Relaxed structures: P4/mmm NbIr(101) on P63/mmc Tc(0001)

1 cell of NbIr(101) on 2 of Tc(0001), with [010] along [11-20]; the film is strained by −1.3% and −4.2% in the plane and +2.3% along its normal. The learned potential PET-MAD placed the film on the substrate, for up to three pairs of terminations. DFT then relaxed up to 6 Å on each side of the interface, with the rest of the substrate held and the rest of the film rigid, and the same atoms of each slab alone.

The interface (6 Ir, 6 Nb and 12 Tc atoms), relaxed in r2SCAN+rVV10:
24
Lattice="2.7333 0 0 0 4.7343 0 0 0 38.4" pbc="T T F"
Tc 0.005 1.581 6.731
Tc 1.372 3.948 6.731
Tc 1.372 0.795 8.829
Tc 0.006 3.162 8.829
Tc 0.001 1.576 11.037
Tc 1.368 3.943 11.037
Tc 1.368 0.813 13.162
Tc 0.001 3.167 13.178
Tc 0.001 1.588 15.406
Tc 1.368 3.961 15.416
Tc 0.001 3.181 17.485
Tc 1.367 0.815 17.617
Ir 0.001 1.542 19.801
Nb 1.367 3.888 19.895
Nb 1.367 0.854 22.203
Ir 0.001 3.207 22.202
Ir 0 0.076 24.526
Nb 1.367 2.443 24.526
Ir 0 1.75 26.873
Nb 1.367 4.117 26.873
Nb 1.365 1.079 29.168
Ir 0 3.417 29.356
Ir 0.001 1.139 31.459
Nb 1.365 3.503 31.648

The strained slab of P4/mmm NbIr(101) alone (6 Ir and 6 Nb atoms), relaxed in r2SCAN+rVV10:
12
Lattice="2.7333 0 0 0 4.7343 0 0 0 25.6" pbc="T T F"
Nb 1.361 3.291 6.826
Ir 2.728 0.911 7.078
Ir 2.728 3.384 9.14
Nb 1.362 1.009 9.371
Ir 2.728 0.276 11.623
Nb 1.361 2.643 11.623
Ir 2.728 1.95 13.97
Nb 1.361 4.317 13.97
Nb 1.36 1.28 16.265
Ir 2.728 3.618 16.453
Ir 2.729 1.34 18.556
Nb 1.359 3.703 18.745
